Relaxed structures from a DFT study of B on Si's site at the Si core of the basal 30° Shockley partial in SiC (P63mc)

They can include metastable forms and reference structures, such as a clean host or a free molecule. Learned potentials proposed many of the starting structures, and made any amorphous part.

The defect in the perfect supercell (BC448Si447, charge +1), relaxed in r2SCAN:
896
Lattice="18.6574 -20.1532 -1.5388 18.6574 20.1532 1.5388 0 0 12.3107" pbc="T T T"
Si 17.776 -17.644 0
C 17.771 -15.746 0
Si 15.995 -15.119 -0.001
Si 21.321 -15.12 0
C 15.993 -13.23 0
C 21.323 -13.231 0
Si 14.216 -12.598 -0.001
Si 19.546 -12.599 0
Si 24.876 -12.598 0
C 14.215 -10.703 0
C 19.546 -10.704 0
C 24.877 -10.703 0
Si 10.66 -10.078 0.001
Si 15.992 -10.079 0.001
Si 21.323 -10.079 0.001
Si 26.654 -10.078 0
C 10.659 -8.19 0.001
C 15.991 -8.19 0
C 21.323 -8.19 0
C 26.655 -8.19 -0.001
Si 7.102 -7.557 0.002
Si 12.436 -7.559 0.001
Si 17.768 -7.559 0
Si 23.1 -7.559 0
Si 28.433 -7.558 0
C 7.099 -5.662 0.002
C 12.434 -5.664 0.001
C 17.767 -5.665 0
C 23.101 -5.664 -0.001
C 28.433 -5.664 -0.002
Si 5.316 -5.035 0.004
Si 10.655 -5.039 0.001
Si 15.99 -5.04 0
Si 21.323 -5.041 -0.001
Si 26.656 -5.04 -0.002
Si 31.99 -5.04 -0.002
C 10.655 -3.151 0.002
C 15.99 -3.152 0.001
C 21.323 -3.152 -0.001
C 26.657 -3.152 -0.002
C 31.992 -3.152 -0.001
C 5.306 -3.149 0.01
Si 3.503 -2.52 0.023
Si 8.875 -2.519 0.002
Si 14.212 -2.52 0.001
Si 19.546 -2.521 0
Si 24.879 -2.521 -0.001
Si 30.214 -2.52 -0.002
C 3.546 -0.629 0
C 8.88 -0.626 0.003
C 14.213 -0.626 0.001
C 19.546 -0.626 0
C 24.88 -0.626 -0.001
C 30.212 -0.626 -0.001
C 35.54 -0.628 0
Si 5.32 -0.004 0.006
Si 10.657 -0.002 0.003
Si 15.991 -0.002 0.001
Si 21.324 -0.002 0
Si 26.657 -0.001 -0.001
Si 31.991 -0.001 -0.001
C 18.663 -18.287 1.531
Si 20.433 -17.644 1.538
C 15.105 -15.742 1.538
C 20.435 -15.746 1.539
Si 18.658 -15.121 1.537
C 13.328 -13.229 1.539
C 18.658 -13.231 1.539
C 23.988 -13.23 1.539
Si 16.882 -12.599 1.538
Si 22.211 -12.598 1.538
C 11.549 -10.702 1.539
C 16.881 -10.704 1.539
C 22.212 -10.703 1.539
Si 13.326 -10.079 1.54
Si 18.658 -10.079 1.539
Si 23.989 -10.079 1.539
C 7.993 -8.189 1.54
C 13.325 -8.19 1.539
C 18.657 -8.191 1.539
C 23.989 -8.19 1.538
C 29.321 -8.189 1.538
Si 9.769 -7.558 1.54
Si 15.102 -7.559 1.539
Si 20.434 -7.559 1.539
Si 25.766 -7.559 1.539
C 9.767 -5.664 1.54
C 15.101 -5.664 1.539
C 20.434 -5.665 1.538
C 25.767 -5.664 1.538
C 31.099 -5.664 1.537
Si 7.987 -5.038 1.54
Si 13.323 -5.04 1.539
Si 18.656 -5.041 1.538
Si 23.989 -5.04 1.538
Si 29.323 -5.04 1.536
C 7.986 -3.151 1.541
C 13.323 -3.152 1.54
C 18.657 -3.152 1.539
C 23.99 -3.152 1.538
C 29.324 -3.152 1.537
Si 6.201 -2.52 1.541
Si 11.545 -2.52 1.54
Si 16.879 -2.521 1.539
Si 22.212 -2.521 1.538
Si 27.546 -2.52 1.537
Si 32.884 -2.52 1.535
C 0.885 -0.749 1.535
C 6.213 -0.626 1.541
C 11.546 -0.626 1.541
C 16.88 -0.626 1.54
C 22.213 -0.626 1.538
C 27.546 -0.626 1.538
C 32.878 -0.627 1.537
Si 2.634 -0.039 1.544
Si 7.989 -0.002 1.542
Si 13.324 -0.002 1.54
Si 18.657 -0.002 1.54
Si 23.99 -0.002 1.539
Si 29.324 -0.001 1.538
Si 34.66 -0.002 1.538
C 2.655 1.866 1.54
C 7.992 1.886 1.54
C 13.325 1.886 1.54
C 18.657 1.886 1.539
C 23.99 1.886 1.538
C 29.322 1.887 1.538
C 34.652 1.886 1.537
Si 4.433 2.508 1.541
Si 9.77 2.518 1.541
Si 15.103 2.518 1.54
Si 20.434 2.517 1.539
Si 25.766 2.518 1.538
Si 31.099 2.518 1.538
C 4.439 4.406 1.54
C 9.771 4.412 1.54
C 15.102 4.412 1.539
C 20.434 4.412 1.538
C 25.766 4.412 1.538
C 31.097 4.412 1.538
Si 7.994 5.036 1.539
Si 13.326 5.037 1.539
Si 18.657 5.036 1.538
Si 23.988 5.036 1.538
Si 29.32 5.037 1.538
C 7.996 6.925 1.539
C 13.327 6.926 1.539
C 18.657 6.925 1.539
C 23.988 6.925 1.539
C 29.319 6.925 1.539
Si 11.55 7.557 1.539
Si 16.881 7.557 1.538
Si 22.21 7.556 1.539
Si 27.541 7.556 1.539
C 11.551 9.451 1.539
C 16.882 9.451 1.539
C 22.21 9.45 1.54
C 27.541 9.451 1.54
Si 13.329 10.076 1.539
Si 18.659 10.077 1.54
Si 23.986 10.077 1.541
C 13.33 11.964 1.538
C 18.659 11.964 1.54
C 23.984 11.966 1.542
Si 15.108 12.597 1.539
Si 20.434 12.602 1.542
C 15.108 14.49 1.537
C 20.434 14.49 1.541
Si 18.671 15.158 1.559
C 18.72 17.043 1.64
Si 16.924 17.634 1.557
Si 18.676 20.115 1.566
Si 17.776 -17.646 3.072
C 17.772 -15.747 3.075
Si 15.995 -15.12 3.076
Si 21.321 -15.119 3.077
C 15.994 -13.23 3.077
C 21.323 -13.23 3.078
Si 14.216 -12.598 3.077
Si 19.546 -12.599 3.077
Si 24.876 -12.597 3.077
C 14.215 -10.703 3.078
C 19.546 -10.704 3.078
C 24.877 -10.703 3.078
Si 10.66 -10.078 3.079
Si 15.992 -10.079 3.078
Si 21.323 -10.079 3.078
Si 26.654 -10.078 3.078
C 10.659 -8.19 3.078
C 15.991 -8.19 3.078
C 21.323 -8.19 3.077
C 26.655 -8.19 3.077
Si 7.103 -7.557 3.079
Si 12.436 -7.559 3.078
Si 17.768 -7.559 3.078
Si 23.1 -7.559 3.078
Si 28.433 -7.558 3.077
C 7.099 -5.663 3.078
C 12.434 -5.664 3.078
C 17.767 -5.665 3.078
C 23.101 -5.664 3.077
C 28.433 -5.664 3.076
Si 5.317 -5.034 3.075
Si 10.655 -5.039 3.078
Si 15.99 -5.04 3.078
Si 21.323 -5.041 3.077
Si 26.656 -5.04 3.076
Si 31.99 -5.04 3.074
C 10.655 -3.151 3.079
C 15.99 -3.152 3.078
C 21.323 -3.152 3.077
C 26.657 -3.152 3.076
C 31.992 -3.152 3.074
C 5.308 -3.149 3.074
Si 3.505 -2.521 3.055
Si 8.876 -2.52 3.078
Si 14.212 -2.52 3.078
Si 19.546 -2.521 3.077
Si 24.879 -2.521 3.076
Si 30.214 -2.52 3.074
C 3.548 -0.628 3.081
C 8.88 -0.626 3.08
C 14.213 -0.626 3.079
C 19.546 -0.626 3.078
C 24.88 -0.626 3.077
C 30.213 -0.626 3.076
C 35.542 -0.629 3.072
Si 5.321 -0.005 3.08
Si 10.657 -0.002 3.08
Si 15.991 -0.002 3.079
Si 21.324 -0.002 3.078
Si 26.657 -0.001 3.077
Si 31.992 -0.001 3.076
C 5.326 1.884 3.079
C 10.658 1.886 3.079
C 15.991 1.886 3.078
C 21.323 1.886 3.077
C 26.656 1.886 3.077
C 31.987 1.887 3.076
Si 7.103 2.517 3.079
Si 12.436 2.518 3.079
Si 17.768 2.518 3.078
Si 23.1 2.517 3.078
Si 28.433 2.518 3.077
Si 33.766 2.517 3.076
C 7.106 4.411 3.078
C 12.437 4.413 3.078
C 17.768 4.412 3.078
C 23.1 4.412 3.077
C 28.431 4.412 3.077
Si 5.327 5.034 3.077
Si 10.66 5.037 3.078
Si 15.991 5.037 3.077
Si 21.322 5.036 3.077
Si 26.654 5.037 3.077
Si 31.986 5.036 3.076
C 10.661 6.925 3.078
C 15.992 6.925 3.078
C 21.323 6.924 3.078
C 26.653 6.925 3.078
Si 8.884 7.557 3.078
Si 14.216 7.557 3.077
Si 19.546 7.557 3.077
Si 24.876 7.557 3.077
Si 30.208 7.556 3.077
C 19.546 9.45 3.078
C 8.886 9.451 3.078
C 14.217 9.451 3.078
C 24.875 9.451 3.078
Si 10.663 10.075 3.078
Si 15.995 10.077 3.078
Si 21.322 10.076 3.079
Si 26.651 10.075 3.079
C 15.995 11.964 3.077
C 21.32 11.963 3.078
Si 12.442 12.595 3.077
Si 17.774 12.602 3.078
Si 23.091 12.604 3.08
C 17.773 14.491 3.077
C 23.083 14.501 3.079
Si 16.001 15.116 3.074
Si 21.294 15.157 3.077
C 16 17 3.076
C 21.213 17.038 3.082
B 19.53 17.646 3.063
C 18.72 17.04 4.522
C 18.659 -18.269 4.615
Si 20.435 -17.636 4.617
C 15.106 -15.742 4.615
C 20.435 -15.742 4.617
Si 18.658 -15.12 4.615
C 13.328 -13.229 4.616
C 18.658 -13.23 4.616
C 23.988 -13.228 4.617
Si 16.881 -12.598 4.616
Si 22.211 -12.598 4.616
C 11.549 -10.702 4.617
C 16.881 -10.703 4.617
C 22.212 -10.703 4.617
Si 13.326 -10.079 4.617
Si 18.658 -10.079 4.617
Si 23.989 -10.079 4.617
C 7.993 -8.189 4.617
C 13.325 -8.19 4.617
C 18.657 -8.191 4.617
C 23.989 -8.19 4.616
C 29.321 -8.189 4.616
Si 9.77 -7.558 4.617
Si 15.102 -7.559 4.617
Si 20.434 -7.559 4.617
Si 25.766 -7.559 4.616
C 9.767 -5.664 4.617
C 15.101 -5.664 4.617
C 20.434 -5.664 4.616
C 25.767 -5.664 4.615
C 31.1 -5.663 4.614
Si 7.988 -5.039 4.616
Si 13.323 -5.04 4.617
Si 18.656 -5.041 4.616
Si 23.989 -5.04 4.615
Si 29.323 -5.04 4.614
C 7.985 -3.151 4.616
C 13.322 -3.152 4.617
C 18.656 -3.152 4.617
C 23.99 -3.152 4.616
C 29.325 -3.152 4.614
Si 6.202 -2.52 4.612
Si 11.545 -2.52 4.617
Si 16.879 -2.521 4.617
Si 22.212 -2.521 4.616
Si 27.546 -2.52 4.614
Si 32.889 -2.519 4.606
C 0.891 -0.628 4.616
C 6.214 -0.626 4.618
C 11.546 -0.626 4.618
C 16.879 -0.626 4.617
C 22.213 -0.626 4.616
C 27.546 -0.626 4.615
C 32.88 -0.626 4.613
Si 2.664 -0.004 4.617
Si 7.99 -0.002 4.619
Si 13.324 -0.002 4.618
Si 18.657 -0.002 4.617
Si 23.99 -0.002 4.616
Si 29.324 -0.001 4.616
Si 34.661 -0.004 4.612
C 2.665 1.885 4.618
C 7.992 1.886 4.618
C 13.324 1.886 4.617
C 18.657 1.886 4.617
C 23.99 1.886 4.616
C 29.322 1.887 4.615
C 34.653 1.884 4.614
Si 4.44 2.517 4.618
Si 9.77 2.518 4.618
Si 15.103 2.518 4.617
Si 20.434 2.517 4.617
Si 25.766 2.518 4.616
Si 31.099 2.518 4.615
C 4.442 4.411 4.618
C 9.771 4.412 4.617
C 15.102 4.412 4.617
C 20.434 4.412 4.616
C 25.766 4.412 4.616
C 31.097 4.412 4.615
Si 7.994 5.037 4.617
Si 13.326 5.037 4.617
Si 18.657 5.036 4.616
Si 23.988 5.036 4.616
Si 29.32 5.037 4.615
C 7.996 6.925 4.617
C 13.327 6.925 4.617
C 18.657 6.924 4.617
C 23.988 6.925 4.617
C 29.319 6.925 4.616
Si 11.55 7.557 4.616
Si 16.881 7.557 4.616
Si 22.21 7.556 4.616
Si 27.542 7.556 4.616
C 11.551 9.451 4.616
C 16.882 9.451 4.616
C 22.21 9.45 4.617
C 27.541 9.451 4.617
Si 13.329 10.076 4.617
Si 18.659 10.077 4.617
Si 23.986 10.077 4.617
C 13.33 11.964 4.615
C 18.659 11.963 4.615
C 23.984 11.966 4.616
Si 15.108 12.597 4.615
Si 20.434 12.601 4.616
C 15.108 14.49 4.614
C 20.434 14.489 4.616
Si 18.671 15.157 4.593
Si 16.926 17.633 4.587
Si 18.679 20.114 4.593
C 17.78 14.502 6.144
Si 16.004 15.119 6.147
C 16.015 17.004 6.141
Si 19.545 17.633 6.109
Si 17.772 -17.637 6.156
C 17.77 -15.742 6.155
Si 15.994 -15.118 6.154
Si 21.322 -15.117 6.155
C 15.993 -13.229 6.155
C 21.323 -13.229 6.156
Si 14.216 -12.597 6.155
Si 19.546 -12.599 6.155
Si 24.876 -12.597 6.155
C 14.215 -10.703 6.156
C 19.546 -10.704 6.156
C 24.877 -10.702 6.156
Si 10.66 -10.079 6.156
Si 15.992 -10.079 6.156
Si 21.323 -10.079 6.156
Si 26.655 -10.078 6.156
C 10.659 -8.19 6.156
C 15.991 -8.19 6.156
C 21.323 -8.19 6.155
C 26.655 -8.189 6.155
Si 7.105 -7.559 6.157
Si 12.436 -7.559 6.156
Si 17.768 -7.559 6.156
Si 23.1 -7.559 6.155
Si 28.433 -7.558 6.155
C 7.104 -5.664 6.156
C 12.434 -5.664 6.156
C 17.767 -5.665 6.155
C 23.1 -5.664 6.154
C 28.434 -5.664 6.154
Si 5.325 -5.039 6.155
Si 10.656 -5.04 6.156
Si 15.99 -5.04 6.155
Si 21.323 -5.041 6.154
Si 26.657 -5.04 6.154
Si 31.992 -5.039 6.151
C 5.325 -3.152 6.158
C 10.655 -3.152 6.156
C 15.989 -3.152 6.156
C 21.323 -3.152 6.155
C 26.658 -3.152 6.154
C 31.996 -3.151 6.15
Si 3.546 -2.52 6.152
Si 8.876 -2.52 6.155
Si 14.212 -2.52 6.156
Si 19.546 -2.521 6.155
Si 24.879 -2.521 6.154
Si 30.216 -2.52 6.151
C 3.552 -0.626 6.158
C 8.88 -0.626 6.157
C 14.213 -0.626 6.157
C 19.546 -0.626 6.156
C 24.88 -0.626 6.155
C 30.213 -0.626 6.153
C 35.542 -0.627 6.153
Si 0.006 -0.005 6.152
Si 5.327 -0.002 6.158
Si 10.657 -0.002 6.157
Si 15.991 -0.002 6.157
Si 21.324 -0.002 6.155
Si 26.657 -0.001 6.155
Si 31.992 -0.001 6.154
C 5.329 1.887 6.157
C 10.658 1.887 6.157
C 15.991 1.886 6.156
C 21.323 1.886 6.155
C 26.656 1.886 6.154
C 31.988 1.886 6.153
Si 7.105 2.518 6.157
Si 12.436 2.518 6.157
Si 17.768 2.518 6.156
Si 23.1 2.518 6.155
Si 28.433 2.518 6.155
Si 33.766 2.517 6.154
C 7.106 4.413 6.156
C 12.437 4.413 6.156
C 17.768 4.412 6.155
C 23.1 4.412 6.155
C 28.432 4.412 6.154
Si 5.329 5.037 6.155
Si 10.66 5.037 6.155
Si 15.991 5.037 6.155
Si 21.322 5.036 6.155
Si 26.654 5.037 6.154
Si 31.986 5.036 6.154
C 10.661 6.925 6.156
C 15.992 6.925 6.155
C 21.323 6.924 6.155
C 26.653 6.925 6.155
Si 8.884 7.557 6.155
Si 14.216 7.557 6.155
Si 19.546 7.557 6.155
Si 24.876 7.557 6.155
Si 30.208 7.556 6.155
C 8.886 9.451 6.155
C 14.217 9.452 6.155
C 19.546 9.451 6.155
C 24.875 9.451 6.155
Si 10.663 10.075 6.155
Si 15.996 10.078 6.155
Si 21.322 10.076 6.156
Si 26.652 10.075 6.156
C 15.997 11.967 6.154
C 21.322 11.963 6.155
Si 12.442 12.596 6.154
Si 17.776 12.606 6.15
Si 23.097 12.596 6.157
C 23.097 14.488 6.157
Si 21.318 15.117 6.151
C 21.322 17 6.158
C 18.659 -18.269 7.694
Si 20.435 -17.636 7.696
C 15.106 -15.742 7.694
C 20.435 -15.742 7.694
Si 18.658 -15.12 7.695
C 13.328 -13.228 7.694
C 18.658 -13.23 7.695
C 23.988 -13.228 7.695
Si 16.881 -12.598 7.694
Si 22.211 -12.598 7.694
C 11.549 -10.702 7.695
C 16.88 -10.703 7.694
C 22.212 -10.703 7.694
Si 13.326 -10.079 7.695
Si 18.658 -10.079 7.695
Si 23.989 -10.079 7.695
C 7.994 -8.19 7.695
C 13.325 -8.19 7.695
C 18.657 -8.191 7.694
C 23.989 -8.19 7.694
C 29.322 -8.189 7.693
Si 9.77 -7.559 7.696
Si 15.102 -7.559 7.695
Si 20.434 -7.559 7.694
Si 25.766 -7.559 7.694
C 9.769 -5.664 7.695
C 15.1 -5.664 7.695
C 20.434 -5.664 7.694
C 25.767 -5.664 7.693
C 31.102 -5.662 7.692
Si 7.99 -5.04 7.695
Si 13.322 -5.04 7.694
Si 18.656 -5.041 7.694
Si 23.989 -5.04 7.693
Si 29.325 -5.04 7.691
C 7.99 -3.152 7.697
C 13.322 -3.152 7.696
C 18.656 -3.152 7.694
C 23.99 -3.152 7.693
C 29.327 -3.151 7.692
Si 6.211 -2.52 7.695
Si 11.544 -2.52 7.695
Si 16.879 -2.521 7.694
Si 22.212 -2.521 7.693
Si 27.548 -2.52 7.692
Si 32.882 -2.519 7.691
C 0.889 -0.626 7.694
C 6.215 -0.626 7.697
C 11.546 -0.626 7.696
C 16.88 -0.626 7.695
C 22.213 -0.626 7.694
C 27.547 -0.626 7.693
C 32.878 -0.626 7.692
Si 2.664 -0.002 7.697
Si 7.992 -0.001 7.697
Si 13.324 -0.002 7.696
Si 18.657 -0.002 7.695
Si 23.99 -0.002 7.694
Si 29.325 -0.001 7.693
Si 34.657 -0.002 7.693
C 2.665 1.886 7.695
C 7.993 1.887 7.696
C 13.324 1.886 7.695
C 18.657 1.886 7.694
C 23.99 1.886 7.694
C 29.322 1.886 7.693
C 34.653 1.886 7.692
Si 4.441 2.518 7.696
Si 9.771 2.519 7.696
Si 15.102 2.518 7.695
Si 20.434 2.518 7.694
Si 25.766 2.518 7.694
Si 31.1 2.518 7.693
C 4.442 4.412 7.695
C 9.771 4.413 7.695
C 15.102 4.412 7.694
C 20.434 4.412 7.694
C 25.766 4.412 7.694
C 31.098 4.412 7.693
Si 7.994 5.037 7.695
Si 13.326 5.037 7.694
Si 18.657 5.037 7.694
Si 23.988 5.036 7.693
Si 29.32 5.037 7.693
C 7.996 6.925 7.695
C 13.327 6.926 7.694
C 18.657 6.925 7.694
C 23.988 6.925 7.694
C 29.319 6.925 7.694
Si 11.55 7.557 7.694
Si 16.881 7.557 7.694
Si 22.21 7.556 7.694
Si 27.542 7.556 7.694
C 11.552 9.452 7.694
C 16.882 9.452 7.694
C 22.21 9.45 7.695
C 27.541 9.451 7.695
Si 13.33 10.076 7.694
Si 18.658 10.078 7.694
Si 23.987 10.075 7.695
C 13.331 11.965 7.693
C 18.658 11.967 7.692
C 23.986 11.963 7.695
Si 15.11 12.598 7.693
Si 20.435 12.596 7.695
C 15.111 14.492 7.69
C 20.436 14.489 7.695
Si 18.66 15.12 7.687
C 18.665 17.004 7.681
Si 16.89 17.633 7.685
Si 17.775 -17.645 9.239
C 17.771 -15.747 9.235
Si 15.995 -15.119 9.233
Si 21.321 -15.119 9.234
C 15.993 -13.23 9.233
C 21.323 -13.23 9.234
Si 14.216 -12.598 9.233
Si 19.546 -12.599 9.233
Si 24.876 -12.597 9.233
C 14.215 -10.703 9.233
C 19.546 -10.704 9.233
C 24.877 -10.703 9.233
Si 10.66 -10.079 9.234
Si 15.992 -10.079 9.234
Si 21.323 -10.079 9.234
Si 26.655 -10.078 9.233
C 10.659 -8.19 9.234
C 15.991 -8.19 9.233
C 21.323 -8.19 9.233
C 26.655 -8.19 9.232
Si 7.105 -7.559 9.235
Si 12.436 -7.559 9.234
Si 17.768 -7.559 9.234
Si 23.1 -7.559 9.233
Si 28.433 -7.558 9.232
C 7.103 -5.664 9.234
C 12.434 -5.664 9.234
C 17.767 -5.665 9.233
C 23.1 -5.664 9.232
C 28.434 -5.663 9.231
Si 5.324 -5.04 9.234
Si 10.655 -5.04 9.234
Si 15.99 -5.04 9.233
Si 21.323 -5.041 9.232
Si 26.657 -5.04 9.231
Si 31.992 -5.039 9.231
C 5.324 -3.152 9.236
C 10.654 -3.152 9.236
C 15.989 -3.152 9.234
C 21.323 -3.152 9.233
C 26.658 -3.152 9.231
C 31.996 -3.151 9.233
Si 3.544 -2.52 9.237
Si 8.875 -2.52 9.236
Si 14.212 -2.52 9.234
Si 19.546 -2.521 9.233
Si 24.879 -2.521 9.231
Si 30.216 -2.52 9.232
C 3.551 -0.626 9.235
C 8.879 -0.626 9.236
C 14.213 -0.626 9.234
C 19.546 -0.626 9.233
C 24.88 -0.626 9.232
C 30.213 -0.626 9.232
C 35.541 -0.626 9.232
Si 0.005 -0.004 9.238
Si 5.326 -0.001 9.237
Si 10.657 -0.002 9.236
Si 15.991 -0.002 9.234
Si 21.324 -0.002 9.233
Si 26.657 -0.001 9.232
Si 31.991 -0.002 9.232
C 5.328 1.887 9.234
C 10.658 1.887 9.235
C 15.991 1.886 9.233
C 21.323 1.886 9.233
C 26.656 1.886 9.232
C 31.988 1.886 9.232
Si 7.105 2.518 9.235
Si 12.437 2.518 9.235
Si 17.768 2.518 9.233
Si 23.1 2.518 9.233
Si 28.433 2.518 9.232
Si 33.766 2.517 9.233
C 7.106 4.412 9.234
C 12.437 4.413 9.234
C 17.768 4.412 9.233
C 23.1 4.412 9.232
C 28.432 4.412 9.232
Si 5.329 5.037 9.233
Si 10.66 5.037 9.233
Si 15.991 5.037 9.233
Si 21.322 5.036 9.232
Si 26.654 5.037 9.232
Si 31.986 5.036 9.232
C 10.661 6.926 9.233
C 15.992 6.925 9.233
C 21.322 6.925 9.233
C 26.654 6.925 9.233
Si 8.884 7.557 9.233
Si 14.216 7.557 9.233
Si 19.545 7.558 9.233
Si 24.876 7.556 9.233
Si 30.208 7.556 9.233
C 8.886 9.451 9.233
C 14.217 9.452 9.233
C 19.545 9.452 9.233
C 24.875 9.45 9.234
Si 10.664 10.076 9.233
Si 15.995 10.077 9.233
Si 21.322 10.075 9.234
Si 26.652 10.075 9.234
C 15.995 11.966 9.232
C 21.322 11.963 9.234
Si 12.443 12.596 9.232
Si 17.773 12.599 9.234
Si 23.098 12.595 9.235
C 17.774 14.493 9.232
C 23.098 14.488 9.234
Si 15.999 15.116 9.23
Si 21.32 15.114 9.233
C 16.001 17.003 9.231
C 21.322 17.001 9.235
Si 19.545 17.634 9.232
C 18.661 -18.286 10.777
Si 20.433 -17.644 10.776
C 15.105 -15.742 10.771
C 20.434 -15.746 10.773
Si 18.658 -15.121 10.772
C 13.327 -13.228 10.772
C 18.658 -13.231 10.772
C 23.988 -13.23 10.773
Si 16.881 -12.599 10.771
Si 22.21 -12.598 10.772
C 11.549 -10.702 10.772
C 16.881 -10.703 10.772
C 22.212 -10.703 10.772
Si 13.326 -10.079 10.773
Si 18.658 -10.079 10.772
Si 23.989 -10.079 10.773
C 7.993 -8.189 10.774
C 13.325 -8.19 10.772
C 18.657 -8.191 10.772
C 23.989 -8.19 10.771
C 29.321 -8.189 10.771
Si 9.77 -7.558 10.774
Si 15.102 -7.559 10.773
Si 20.434 -7.559 10.772
Si 25.766 -7.559 10.771
C 9.767 -5.664 10.774
C 15.101 -5.664 10.772
C 20.434 -5.664 10.771
C 25.767 -5.664 10.77
C 31.1 -5.663 10.77
Si 7.987 -5.039 10.774
Si 13.323 -5.04 10.772
Si 18.656 -5.041 10.771
Si 23.99 -5.04 10.77
Si 29.323 -5.04 10.769
C 7.984 -3.151 10.777
C 13.322 -3.152 10.773
C 18.656 -3.152 10.772
C 23.99 -3.152 10.771
C 29.325 -3.151 10.77
Si 6.2 -2.519 10.779
Si 11.545 -2.52 10.773
Si 16.879 -2.521 10.772
Si 22.212 -2.521 10.771
Si 27.546 -2.52 10.77
Si 32.888 -2.519 10.775
C 0.889 -0.628 10.771
C 6.212 -0.626 10.776
C 11.546 -0.626 10.774
C 16.88 -0.626 10.773
C 22.213 -0.626 10.771
C 27.546 -0.626 10.771
C 32.878 -0.626 10.771
Si 2.662 -0.003 10.778
Si 7.99 -0.002 10.776
Si 13.324 -0.002 10.774
Si 18.657 -0.002 10.773
Si 23.99 -0.002 10.771
Si 29.324 -0.001 10.771
Si 34.659 -0.003 10.775
C 2.664 1.886 10.772
C 7.992 1.886 10.774
C 13.324 1.886 10.773
C 18.657 1.886 10.772
C 23.99 1.886 10.771
C 29.322 1.887 10.77
C 34.652 1.885 10.771
Si 4.439 2.517 10.774
Si 9.77 2.518 10.774
Si 15.103 2.518 10.773
Si 20.434 2.518 10.772
Si 25.766 2.518 10.771
Si 31.099 2.518 10.771
C 4.442 4.411 10.772
C 9.771 4.412 10.773
C 15.102 4.412 10.772
C 20.434 4.412 10.771
C 25.766 4.412 10.771
C 31.097 4.412 10.771
Si 7.994 5.037 10.773
Si 13.326 5.037 10.772
Si 18.657 5.037 10.771
Si 23.988 5.036 10.771
Si 29.32 5.037 10.771
C 7.996 6.925 10.773
C 13.327 6.926 10.772
C 18.657 6.925 10.772
C 23.988 6.925 10.772
C 29.319 6.925 10.772
Si 11.55 7.557 10.772
Si 16.881 7.557 10.771
Si 22.21 7.556 10.772
Si 27.541 7.556 10.772
C 11.552 9.452 10.772
C 16.881 9.452 10.772
C 22.21 9.45 10.773
C 27.541 9.451 10.773
Si 13.33 10.076 10.772
Si 18.658 10.078 10.774
Si 23.987 10.075 10.773
C 13.331 11.965 10.771
C 18.657 11.967 10.774
C 23.986 11.963 10.773
Si 15.109 12.598 10.773
Si 20.435 12.597 10.774
C 15.111 14.492 10.772
C 20.435 14.489 10.772
Si 18.66 15.119 10.776
C 18.663 17.005 10.785
Si 16.889 17.633 10.774
C 5.326 1.884 12.312
C 10.658 1.886 12.312
C 15.991 1.886 12.311
C 21.323 1.886 12.31
C 26.656 1.886 12.31
C 31.987 1.887 12.309
Si 7.103 2.517 12.314
Si 12.436 2.518 12.312
Si 17.768 2.518 12.311
Si 23.1 2.518 12.31
Si 28.433 2.518 12.31
Si 33.765 2.517 12.311
C 7.106 4.411 12.312
C 12.437 4.413 12.311
C 17.768 4.412 12.311
C 23.1 4.412 12.31
C 28.431 4.412 12.31
Si 5.327 5.034 12.312
Si 10.66 5.037 12.311
Si 15.991 5.037 12.31
Si 21.322 5.036 12.31
Si 26.654 5.037 12.31
Si 31.986 5.036 12.309
C 10.661 6.925 12.311
C 15.992 6.925 12.311
C 21.323 6.925 12.311
C 26.653 6.925 12.311
Si 8.884 7.557 12.311
Si 14.216 7.557 12.31
Si 19.545 7.557 12.31
Si 24.876 7.557 12.311
Si 30.208 7.556 12.31
C 8.886 9.451 12.311
C 14.217 9.452 12.31
C 19.546 9.451 12.311
C 24.875 9.451 12.312
Si 10.663 10.075 12.311
Si 15.996 10.078 12.311
Si 21.322 10.076 12.312
Si 26.651 10.075 12.312
C 15.997 11.967 12.311
C 21.321 11.964 12.312
Si 12.442 12.596 12.31
Si 17.776 12.607 12.317
Si 23.097 12.596 12.313
C 17.779 14.504 12.322
C 23.096 14.489 12.312
Si 16.003 15.119 12.313
Si 21.317 15.116 12.314
C 16.013 17.004 12.321
C 21.32 16.999 12.313
Si 19.542 17.634 12.351
